Relaxed structures from a DFT study of interstitial Zn at the 30° Shockley partial in Si (Fd-3m)

They can include metastable forms and reference structures, such as a clean host or a free molecule. Learned potentials proposed many of the starting structures, and made any amorphous part.

The defect in the dipole's cell (Si576Zn), relaxed in r2SCAN:
577
Lattice="20.5541 -18.8822 0.9265 19.5229 18.8822 -0.7957 0 0 15.3992" pbc="T T T"
Si 11.993 9.029 -0.316
Si 27.568 9.822 -0.265
Si 16.499 5.889 -0.15
Si 25.382 6.67 -0.178
Si 25.362 9.018 -0.185
Si 14.233 9.81 -0.199
Si 14.26 12.177 -0.175
Si 16.55 3.532 -0.086
Si 23.225 3.53 -0.075
Si 23.172 5.882 -0.127
Si 18.725 6.667 -0.123
Si 18.707 9.024 -0.137
Si 20.931 9.806 -0.133
Si 20.94 12.163 -0.103
Si 23.159 12.949 -0.13
Si 16.503 12.953 -0.11
Si 23.195 15.305 -0.063
Si 21.017 2.74 -0.049
Si 16.564 15.312 -0.034
Si 18.805 16.106 -0.012
Si 12.379 -0.412 0.141
Si 18.912 -0.399 0.08
Si 14.551 0.389 0.067
Si 21.117 0.386 0.058
Si 25.751 -2.749 0.245
Si 12.422 -2.779 0.266
Si 28.082 -6.668 0.402
Si 10.288 -6.036 0.436
Si 10.284 -3.728 0.437
Si 30.324 -3.466 0.443
Si 30.319 -5.859 0.516
Si 8.049 -6.728 0.556
Si 5.878 -2.773 0.672
Si 32.593 -2.723 0.839
Si 5.954 -0.392 0.85
Si 3.79 0.409 0.943
Si 39.558 -0.408 1.074
Si 37.369 0.399 1.129
Si 4.065 2.764 1.165
Si 6.333 3.53 1.245
Si 32.85 -0.377 1.312
Si 6.377 5.895 1.32
Si 33.121 3.604 1.44
Si 33.135 5.944 1.482
Si 8.627 6.648 1.519
Si 28.702 6.711 1.605
Si 28.689 9.051 1.629
Si 10.879 9.835 1.584
Si 9.186 -0.625 1.718
Si 10.95 2.694 1.681
Si 30.915 2.858 1.654
Si 13.136 5.88 1.682
Si 26.506 5.892 1.733
Si 15.357 9.03 1.739
Si 24.254 9.799 1.75
Si 24.349 2.743 1.848
Si 13.173 3.516 1.762
Si 26.549 3.538 1.781
Si 19.842 5.881 1.81
Si 15.367 6.668 1.759
Si 22.059 6.664 1.799
Si 22.038 9.017 1.788
Si 17.59 9.809 1.785
Si 24.254 12.148 1.776
Si 17.609 12.169 1.817
Si 19.838 12.953 1.832
Si 28.852 -0.384 1.917
Si 24.472 0.389 1.936
Si 17.679 2.744 1.862
Si 19.896 3.526 1.866
Si 19.89 15.31 1.906
Si 22.115 16.107 1.886
Si 15.595 -0.401 2.041
Si 22.267 -0.402 1.975
Si 11.246 0.368 2.037
Si 17.8 0.391 2.002
Si 17.966 -16.114 2.1
Si 20.192 -15.319 2.081
Si 20.175 -3.536 2.112
Si 15.724 -2.755 2.128
Si 22.392 -2.754 2.116
Si 20.241 -12.961 2.152
Si 15.823 -12.159 2.206
Si 22.471 -12.178 2.169
Si 15.822 -9.81 2.23
Si 22.487 -9.818 2.197
Si 18.037 -9.027 2.193
Si 24.719 -9.04 2.244
Si 18.014 -6.674 2.18
Si 24.708 -6.677 2.222
Si 13.57 -5.907 2.243
Si 20.231 -5.891 2.169
Si 13.526 -3.554 2.192
Si 26.903 -3.526 2.211
Si 11.387 -9.067 2.349
Si 26.94 -5.89 2.299
Si 9.17 -2.885 2.329
Si 29.131 -2.709 2.296
Si 30.908 0.604 2.306
Si 29.201 -9.851 2.403
Si 11.375 -6.729 2.371
Si 31.455 -6.667 2.471
Si 6.942 -5.957 2.5
Si 6.961 -3.618 2.547
Si 33.703 -5.909 2.669
Si 33.761 -3.544 2.749
Si 7.257 0.365 2.699
Si 36.024 -2.773 2.828
Si 2.722 -0.407 2.863
Si 0.533 0.399 2.917
Si 36.302 -0.42 3.049
Si 34.15 0.409 3.172
Si 7.478 2.706 3.152
Si 34.21 2.781 3.324
Si 32.028 6.715 3.425
Si 9.748 3.433 3.538
Si 29.796 3.711 3.539
Si 9.753 5.825 3.478
Si 29.789 6.021 3.541
Si 11.994 9.027 3.537
Si 11.989 6.647 3.581
Si 27.582 9.81 3.581
Si 14.317 2.736 3.728
Si 27.657 2.764 3.707
Si 16.494 5.884 3.701
Si 23.182 5.882 3.72
Si 18.72 6.666 3.727
Si 25.393 6.672 3.667
Si 18.706 9.023 3.712
Si 25.369 9.022 3.662
Si 14.232 9.813 3.654
Si 20.93 9.807 3.716
Si 14.255 12.182 3.681
Si 20.946 12.165 3.745
Si 16.498 12.955 3.745
Si 23.168 12.951 3.717
Si 27.708 0.396 3.822
Si 21.025 2.742 3.798
Si 16.542 3.526 3.766
Si 23.234 3.528 3.771
Si 16.556 15.314 3.826
Si 23.216 15.309 3.783
Si 18.795 16.106 3.847
Si 18.953 -0.396 3.918
Si 25.532 -0.399 3.903
Si 14.437 0.386 3.948
Si 21.156 0.389 3.896
Si 21.278 -16.115 3.999
Si 23.52 -15.321 4.023
Si 19.054 -2.75 4.026
Si 12.225 -0.429 4.047
Si 16.892 -15.305 4.051
Si 16.922 -12.951 4.114
Si 23.577 -12.962 4.097
Si 19.141 -12.168 4.087
Si 19.147 -9.813 4.115
Si 21.37 -9.032 4.119
Si 21.35 -6.675 4.103
Si 16.902 -5.892 4.105
Si 23.576 -5.897 4.131
Si 16.847 -3.54 4.052
Si 23.525 -3.541 4.062
Si 12.415 -2.775 4.123
Si 25.746 -2.746 4.1
Si 25.819 -12.186 4.162
Si 12.508 -9.836 4.245
Si 25.844 -9.819 4.183
Si 14.713 -9.03 4.165
Si 14.692 -6.681 4.156
Si 28.085 -9.038 4.3
Si 28.094 -6.658 4.251
Si 10.245 -5.916 4.293
Si 10.225 -3.555 4.3
Si 30.351 -3.451 4.286
Si 8.046 -6.726 4.406
Si 30.334 -5.84 4.352
Si 5.919 -2.792 4.515
Si 6.134 -0.43 4.639
Si 32.636 -2.731 4.661
Si 3.927 0.391 4.749
Si 30.938 0.621 4.756
Si 32.991 -0.401 5.044
Si 39.503 -0.409 4.963
Si 37.313 0.396 5.028
Si 4.085 2.756 5.004
Si 6.347 3.52 5.078
Si 6.386 5.889 5.161
Si 33.135 3.623 5.263
Si 33.141 5.957 5.329
Si 30.933 2.877 5.38
Si 8.632 6.647 5.364
Si 10.876 9.844 5.432
Si 10.922 2.68 5.546
Si 13.127 5.868 5.536
Si 28.695 6.726 5.5
Si 28.687 9.061 5.502
Si 13.159 3.5 5.617
Si 26.542 3.544 5.63
Si 26.5 5.898 5.589
Si 15.361 6.66 5.611
Si 22.061 6.663 5.644
Si 15.356 9.024 5.589
Si 22.037 9.016 5.636
Si 17.59 9.805 5.635
Si 24.253 9.798 5.597
Si 24.25 12.145 5.63
Si 28.983 -0.36 5.689
Si 17.683 2.745 5.708
Si 24.344 2.745 5.705
Si 19.899 3.528 5.712
Si 19.844 5.882 5.657
Si 17.612 12.165 5.664
Si 19.842 12.952 5.679
Si 22.126 16.107 5.728
Si 15.63 -0.401 5.845
Si 22.247 -0.402 5.85
Si 17.824 0.393 5.822
Si 24.445 0.391 5.823
Si 19.899 15.309 5.75
Si 20.186 -15.317 5.939
Si 17.959 -16.115 5.96
Si 20.238 -12.96 6.006
Si 22.467 -12.173 6.022
Si 22.488 -9.813 6.048
Si 18.039 -9.024 6.045
Si 18.013 -6.672 6.034
Si 20.23 -5.89 6.022
Si 13.532 -3.557 6.041
Si 20.174 -3.536 5.963
Si 15.729 -2.755 5.969
Si 22.39 -2.754 5.967
Si 11.09 0.348 5.988
Si 15.828 -12.151 6.053
Si 15.824 -9.804 6.081
Si 24.722 -9.033 6.096
Si 24.715 -6.669 6.071
Si 13.575 -5.909 6.085
Si 26.95 -5.878 6.146
Si 26.918 -3.51 6.06
Si 29.156 -2.691 6.133
Si 11.388 -9.068 6.174
Si 11.379 -6.732 6.172
Si 29.202 -9.851 6.252
Si 31.446 -6.655 6.321
Si 9.144 -2.875 6.307
Si 6.937 -5.96 6.354
Si 6.944 -3.623 6.426
Si 33.692 -5.897 6.525
Si 33.733 -3.528 6.607
Si 35.997 -2.765 6.682
Si 2.782 -0.406 6.662
Si 0.589 0.398 6.729
Si 7.093 0.394 6.652
Si 36.164 -0.401 6.937
Si 9.143 -0.622 6.962
Si 33.959 0.419 7.049
Si 7.449 2.724 7.023
Si 34.162 2.783 7.17
Si 9.746 5.831 7.332
Si 32.029 6.721 7.275
Si 9.733 3.442 7.393
Si 29.843 3.566 7.371
Si 29.826 5.92 7.383
Si 11.985 6.651 7.431
Si 11.993 9.031 7.384
Si 27.567 9.825 7.433
Si 27.659 2.768 7.55
Si 16.5 5.888 7.55
Si 25.381 6.674 7.516
Si 25.362 9.022 7.512
Si 14.233 9.812 7.501
Si 14.258 12.18 7.525
Si 27.841 0.419 7.622
Si 14.331 2.735 7.575
Si 21.017 2.741 7.649
Si 16.55 3.532 7.614
Si 23.224 3.53 7.622
Si 23.172 5.883 7.571
Si 18.726 6.667 7.576
Si 18.707 9.024 7.563
Si 20.931 9.806 7.566
Si 20.941 12.162 7.597
Si 23.16 12.948 7.57
Si 16.501 12.954 7.589
Si 23.196 15.304 7.638
Si 25.63 -0.394 7.725
Si 16.558 15.313 7.666
Si 18.802 16.106 7.689
Si 21.292 -16.115 7.843
Si 12.379 -0.412 7.84
Si 18.911 -0.398 7.777
Si 14.551 0.388 7.767
Si 21.115 0.387 7.753
Si 16.864 -15.317 7.902
Si 23.532 -15.323 7.864
Si 23.583 -12.963 7.941
Si 19.133 -12.173 7.938
Si 16.838 -3.537 7.903
Si 23.53 -3.535 7.91
Si 19.045 -2.751 7.876
Si 25.756 -2.744 7.946
Si 16.91 -12.959 7.965
Si 25.825 -12.192 8.006
Si 19.146 -9.816 7.965
Si 25.846 -9.823 8.031
Si 14.707 -9.031 8.016
Si 21.37 -9.032 7.97
Si 14.682 -6.682 8.009
Si 21.354 -6.674 7.952
Si 16.892 -5.891 7.957
Si 23.581 -5.892 7.979
Si 12.422 -2.779 7.966
Si 12.493 -9.816 8.096
Si 28.084 -9.039 8.149
Si 28.088 -6.658 8.103
Si 10.289 -6.036 8.136
Si 10.284 -3.728 8.137
Si 30.327 -3.441 8.147
Si 30.323 -5.833 8.207
Si 8.048 -6.726 8.255
Si 5.88 -2.774 8.373
Si 32.599 -2.716 8.532
Si 5.956 -0.393 8.55
Si 3.793 0.409 8.643
Si 39.551 -0.408 8.774
Si 37.358 0.397 8.829
Si 4.066 2.764 8.865
Si 6.334 3.53 8.944
Si 32.83 -0.376 8.979
Si 6.378 5.895 9.02
Si 33.116 3.611 9.134
Si 33.135 5.949 9.18
Si 8.627 6.649 9.219
Si 30.902 2.892 9.332
Si 28.697 6.723 9.307
Si 28.687 9.059 9.331
Si 10.875 9.842 9.281
Si 9.187 -0.626 9.418
Si 10.95 2.694 9.38
Si 13.136 5.88 9.381
Si 26.501 5.904 9.429
Si 15.357 9.031 9.439
Si 24.254 9.799 9.449
Si 24.346 2.746 9.546
Si 13.174 3.516 9.462
Si 26.54 3.554 9.474
Si 19.842 5.881 9.51
Si 15.367 6.669 9.459
Si 22.06 6.664 9.498
Si 22.038 9.016 9.487
Si 17.59 9.809 9.485
Si 24.255 12.147 9.476
Si 17.607 12.169 9.516
Si 19.837 12.953 9.531
Si 28.828 -0.37 9.626
Si 24.467 0.391 9.629
Si 17.679 2.743 9.561
Si 19.896 3.526 9.565
Si 19.888 15.31 9.605
Si 22.114 16.106 9.586
Si 15.596 -0.401 9.74
Si 22.264 -0.4 9.669
Si 11.247 0.367 9.737
Si 17.8 0.391 9.701
Si 17.965 -16.116 9.799
Si 20.191 -15.32 9.781
Si 20.173 -3.536 9.809
Si 15.724 -2.754 9.827
Si 22.389 -2.753 9.811
Si 20.24 -12.962 9.852
Si 15.823 -12.156 9.905
Si 22.47 -12.178 9.868
Si 15.822 -9.808 9.93
Si 22.487 -9.818 9.897
Si 18.038 -9.026 9.893
Si 24.719 -9.039 9.944
Si 18.015 -6.673 9.879
Si 24.708 -6.676 9.921
Si 13.57 -5.906 9.943
Si 20.231 -5.89 9.868
Si 13.527 -3.553 9.892
Si 26.899 -3.522 9.914
Si 30.893 0.632 9.903
Si 26.94 -5.887 10
Si 9.171 -2.885 10.029
Si 29.123 -2.696 10.002
Si 29.201 -9.85 10.102
Si 11.387 -9.064 10.05
Si 11.375 -6.727 10.072
Si 31.448 -6.656 10.168
Si 6.944 -5.958 10.201
Si 6.963 -3.619 10.248
Si 33.697 -5.901 10.368
Si 33.737 -3.535 10.446
Si 7.259 0.365 10.399
Si 36.008 -2.773 10.525
Si 2.722 -0.407 10.56
Si 0.533 0.399 10.613
Si 36.279 -0.418 10.748
Si 34.112 0.384 10.842
Si 7.479 2.706 10.852
Si 34.197 2.764 11.01
Si 32.028 6.714 11.125
Si 9.748 3.433 11.237
Si 29.79 3.717 11.232
Si 9.753 5.825 11.178
Si 29.787 6.025 11.24
Si 11.993 9.03 11.234
Si 11.989 6.649 11.278
Si 27.582 9.809 11.286
Si 14.318 2.736 11.428
Si 27.643 2.787 11.397
Si 16.494 5.884 11.4
Si 23.181 5.882 11.421
Si 18.721 6.666 11.427
Si 25.392 6.675 11.368
Si 18.706 9.023 11.412
Si 25.368 9.024 11.363
Si 14.231 9.816 11.353
Si 20.931 9.807 11.415
Si 14.251 12.186 11.38
Si 20.946 12.164 11.444
Si 16.495 12.954 11.444
Si 23.168 12.95 11.417
Si 27.67 0.429 11.5
Si 21.025 2.742 11.498
Si 16.543 3.526 11.466
Si 23.233 3.529 11.471
Si 16.547 15.313 11.523
Si 23.217 15.308 11.482
Si 18.788 16.106 11.543
Si 18.953 -0.396 11.617
Si 25.51 -0.398 11.599
Si 14.438 0.386 11.648
Si 21.156 0.389 11.594
Si 21.277 -16.116 11.698
Si 16.882 -15.315 11.746
Si 23.519 -15.321 11.723
Si 19.054 -2.75 11.725
Si 12.226 -0.429 11.747
Si 16.917 -12.959 11.812
Si 23.576 -12.962 11.796
Si 19.136 -12.173 11.786
Si 19.144 -9.816 11.814
Si 21.368 -9.034 11.818
Si 21.348 -6.677 11.802
Si 16.902 -5.893 11.805
Si 23.574 -5.897 11.83
Si 16.847 -3.54 11.752
Si 23.515 -3.541 11.758
Si 12.415 -2.775 11.823
Si 25.731 -2.744 11.795
Si 25.818 -12.187 11.861
Si 12.509 -9.836 11.945
Si 25.843 -9.82 11.883
Si 14.713 -9.03 11.865
Si 14.692 -6.681 11.856
Si 28.083 -9.04 11.999
Si 28.09 -6.66 11.952
Si 10.245 -5.916 11.994
Si 10.225 -3.555 12.001
Si 30.334 -3.451 11.992
Si 8.046 -6.727 12.109
Si 30.328 -5.84 12.056
Si 5.919 -2.793 12.214
Si 6.134 -0.43 12.338
Si 30.916 0.613 12.344
Si 32.616 -2.735 12.375
Si 3.927 0.391 12.447
Si 39.501 -0.408 12.656
Si 37.312 0.398 12.719
Si 4.084 2.755 12.704
Si 32.959 -0.406 12.754
Si 6.347 3.52 12.778
Si 6.386 5.888 12.86
Si 33.13 3.603 12.957
Si 33.138 5.943 13.026
Si 30.926 2.852 13.06
Si 8.631 6.646 13.064
Si 10.875 9.841 13.131
Si 10.922 2.68 13.246
Si 13.127 5.869 13.234
Si 28.698 6.715 13.206
Si 28.689 9.053 13.206
Si 13.158 3.501 13.316
Si 26.539 3.549 13.332
Si 26.498 5.9 13.291
Si 15.361 6.661 13.309
Si 22.061 6.663 13.345
Si 15.356 9.025 13.287
Si 22.037 9.016 13.336
Si 17.59 9.805 13.334
Si 24.253 9.796 13.299
Si 24.25 12.145 13.33
Si 28.961 -0.359 13.362
Si 17.683 2.745 13.408
Si 24.342 2.745 13.406
Si 19.899 3.527 13.412
Si 19.844 5.882 13.357
Si 17.611 12.165 13.363
Si 19.842 12.952 13.378
Si 19.896 15.309 13.447
Si 22.124 16.107 13.426
Si 15.631 -0.401 13.546
Si 22.242 -0.403 13.55
Si 17.826 0.392 13.522
Si 24.436 0.391 13.524
Si 20.183 -15.318 13.637
Si 17.955 -16.115 13.657
Si 20.236 -12.961 13.704
Si 22.465 -12.175 13.721
Si 22.485 -9.816 13.747
Si 18.037 -9.027 13.744
Si 18.012 -6.674 13.733
Si 20.229 -5.892 13.721
Si 13.533 -3.557 13.741
Si 20.172 -3.538 13.663
Si 26.895 -3.519 13.749
Si 15.73 -2.755 13.669
Si 22.387 -2.755 13.668
Si 11.089 0.348 13.687
Si 15.824 -12.158 13.751
Si 15.821 -9.809 13.78
Si 24.718 -9.036 13.795
Si 24.711 -6.673 13.77
Si 13.575 -5.91 13.785
Si 26.944 -5.885 13.846
Si 29.133 -2.705 13.837
Si 11.388 -9.07 13.874
Si 11.379 -6.733 13.873
Si 29.202 -9.853 13.951
Si 31.445 -6.659 14.023
Si 9.144 -2.874 14.006
Si 6.936 -5.96 14.055
Si 6.944 -3.623 14.126
Si 33.691 -5.898 14.228
Si 33.73 -3.528 14.312
Si 35.996 -2.766 14.385
Si 2.78 -0.405 14.359
Si 0.588 0.398 14.425
Si 7.092 0.394 14.352
Si 36.182 -0.404 14.634
Si 9.142 -0.622 14.662
Si 7.449 2.724 14.722
Si 33.979 0.413 14.76
Zn 30.997 -0.695 14.927
Si 34.161 2.779 14.872
Si 9.746 5.831 15.032
Si 32.029 6.71 14.973
Si 9.733 3.442 15.093
Si 29.854 3.524 15.077
Si 29.833 5.891 15.085
Si 11.985 6.65 15.13
Si 27.658 2.759 15.247
Si 27.826 0.41 15.316
Si 14.331 2.736 15.274
Si 25.616 -0.399 15.425
Si 21.29 -16.116 15.541
Si 16.863 -15.318 15.602
Si 23.53 -15.325 15.563
Si 23.581 -12.965 15.64
Si 19.132 -12.175 15.638
Si 16.839 -3.539 15.604
Si 23.526 -3.538 15.61
Si 19.046 -2.752 15.577
Si 16.909 -12.96 15.664
Si 25.823 -12.196 15.706
Si 19.145 -9.817 15.665
Si 25.843 -9.827 15.73
Si 14.706 -9.036 15.716
Si 21.369 -9.033 15.669
Si 14.681 -6.685 15.709
Si 21.353 -6.676 15.652
Si 16.892 -5.893 15.657
Si 23.579 -5.895 15.68
Si 12.493 -9.824 15.795
Si 28.08 -9.046 15.847
